Relaxed surfaces of Li4O3H2 (I4/mmm)

Miller indices refer to the conventional cell with roughly a = 3.4 Å, c = 13.8 Å. A slab's termination, or an adsorbate's site, needn't be the most stable one. Unless it was free, the lattice is the bulk crystal's, which may come from another functional.

A (001) slab (4 H, 8 Li and 6 O atoms), relaxed in r2SCAN+rVV10:
18
Lattice="3.3893 0 0 0 3.3893 0 0 0 26.7277" pbc="T T F"
H 0 0 7.14
O 0 0 8.097
Li 1.695 0 8.968
Li 0 1.695 8.968
O 1.695 1.695 10.112
Li 1.695 0 11.252
Li 0 1.695 11.252
O 0 0 12.127
H 0 0 13.088
H 1.695 1.695 13.64
O 1.695 1.695 14.601
Li 1.695 0 15.476
Li 0 1.695 15.476
O 0 0 16.616
Li 1.695 0 17.76
Li 0 1.695 17.76
O 1.695 1.695 18.631
H 1.695 1.695 19.588

A (001) slab (6 H, 12 Li and 9 O atoms), relaxed in r2SCAN+rVV10 with the first 11 atoms held:
27
Lattice="3.3893 0 0 0 3.3893 0 0 0 33.3615" pbc="T T F"
H 0 0 13.064
H 1.695 1.695 13.664
O 1.695 1.695 14.634
Li 1.695 0 15.526
Li 0 1.695 15.526
O 0 0 16.681
Li 1.695 0 17.835
Li 0 1.695 17.835
O 1.695 1.695 18.727
H 1.695 1.695 19.698
H 0 0 20.297
H 0 0 7.116
O 0 0 8.073
Li 1.695 0 8.944
Li 0 1.695 8.944
O 1.695 1.695 10.086
Li 1.695 0 11.228
Li 0 1.695 11.228
O 0 0 12.104
O 0 0 21.258
Li 1.695 0 22.133
Li 0 1.695 22.133
O 1.695 1.695 23.276
Li 1.695 0 24.418
Li 0 1.695 24.418
O 0 0 25.288
H 0 0 26.245
